Relaxed structures from a DFT study of the reaction Al(N(CH3)2)3* → Al(N(CH3)2)2* + N(CH3)2* on Al/Rh-terminated RhAl(110) precovered with 12.4 F per nm²

They can include metastable forms and reference structures, such as a clean host or a free molecule. Learned potentials proposed many of the starting structures, and made any amorphous part.

A slab (Al56F22Rh56), relaxed in rev-vdW-DF2 with the first 56 atoms held:
134
Lattice="14.6469 0 0 -4.8823 12.0831 0 0 0 25" pbc="T T F"
Al 3.662 0 6
Al 10.985 0 6
Rh 1.221 0.863 6
Rh 8.544 0.863 6
Al 6.103 1.726 6
Al 13.426 1.726 6
Rh 3.662 2.589 6
Rh 10.985 2.589 6
Al 1.221 3.452 6
Al 8.544 3.452 6
Rh -1.221 4.315 6
Rh 6.103 4.315 6
Al 3.662 5.178 6
Al 10.985 5.178 6
Rh 1.221 6.042 6
Rh 8.544 6.042 6
Al -1.221 6.905 6
Al 6.103 6.905 6
Rh 3.662 7.768 6
Rh 10.985 7.768 6
Al 1.221 8.631 6
Al 8.544 8.631 6
Rh -1.221 9.494 6
Rh 6.103 9.494 6
Al -3.662 10.357 6
Al 3.662 10.357 6
Rh 1.221 11.22 6
Rh 8.544 11.22 6
Al 0 0 8.114
Al 7.323 0 8.114
Rh 4.882 0.863 8.114
Rh 12.206 0.863 8.114
Al 2.441 1.726 8.114
Al 9.765 1.726 8.114
Rh 0 2.589 8.114
Rh 7.323 2.589 8.114
Al 4.882 3.452 8.114
Al 12.206 3.452 8.114
Rh 2.441 4.315 8.114
Rh 9.765 4.315 8.114
Al 0 5.178 8.114
Al 7.323 5.178 8.114
Rh -2.441 6.042 8.114
Rh 4.882 6.042 8.114
Al 2.441 6.905 8.114
Al 9.765 6.905 8.114
Rh 0 7.768 8.114
Rh 7.323 7.768 8.114
Al -2.441 8.631 8.114
Al 4.882 8.631 8.114
Rh 2.441 9.494 8.114
Rh 9.765 9.494 8.114
Al 0 10.357 8.114
Al 7.323 10.357 8.114
Rh -2.441 11.22 8.114
Rh 4.882 11.22 8.114
Al 11.019 0.004 10.227
Rh 1.226 0.884 10.209
Rh 8.544 0.867 10.21
Al 6.104 1.715 10.216
Al 13.429 1.74 10.204
Rh 3.674 2.602 10.226
Rh 10.989 2.577 10.199
Al 1.197 3.447 10.196
Al 8.555 3.447 10.215
Rh -1.217 4.336 10.171
Al 3.657 5.182 10.217
Al 10.979 5.172 10.184
Rh 1.205 6.063 10.205
Rh 8.519 6.051 10.166
Al -1.228 6.922 10.176
Rh 3.658 7.76 10.166
Rh 10.974 7.798 10.183
Al 8.546 8.641 10.175
Al 1.223 8.664 10.196
Rh -1.223 9.486 10.154
Rh 6.095 9.47 10.191
Al 3.654 10.341 10.237
Rh 1.253 11.199 10.201
Rh 8.535 11.226 10.158
Al -1.22 12.068 10.159
Rh 6.093 4.311 10.253
Al 6.104 6.905 10.252
Al -3.691 10.377 10.254
Rh 4.868 0.659 12.112
Rh 2.349 4.334 12.143
Rh 12.126 6.117 12.089
Rh -0.042 7.828 12.101
Rh 7.412 7.834 12.136
Rh -2.413 11.243 12.148
Rh 12.263 0.896 12.15
Rh 7.337 2.568 12.154
Rh -0.084 2.706 12.152
Rh 9.723 4.494 12.154
Rh 4.776 6.115 12.209
Rh 2.473 9.342 12.21
Rh 9.72 9.467 12.16
Rh 4.995 11.166 12.162
Al 2.405 6.853 12.44
Al 2.274 1.616 12.544
Al 9.986 1.908 12.49
Al 4.735 3.334 12.509
Al 7.414 5.263 12.453
Al 4.88 8.639 12.516
Al 2.56 12.055 12.508
Al -0.121 5.239 12.571
Al -2.597 8.606 12.61
F 8.886 0.979 13.614
F -1.327 9.542 13.6
F 8.656 12.003 13.643
F 3.305 2.671 13.667
F 1.093 6.249 13.726
Al 10.234 6.5 13.721
F 12.97 2.599 13.83
F 5.849 3.08 13.818
F 6.374 5.575 13.815
F 7.945 9.544 13.792
Al -4.298 11.621 13.763
F 1.142 1.272 14.009
F 10.552 3.016 13.97
Al 6.449 10.379 14.037
Al 0.179 10.863 13.957
F -1.294 5.027 14.07
F 1.129 9.425 14.145
F 1.819 11.817 14.143
F 8.674 6.959 14.21
F 11.184 7.99 14.181
F 5.441 8.861 14.291
Al 12.061 3.829 14.706
F 10.965 5.336 14.888
F -4.02 10.761 15.155
F -0.691 11.607 15.164
F 6.313 11.381 15.347
F 12.276 3.506 16.305
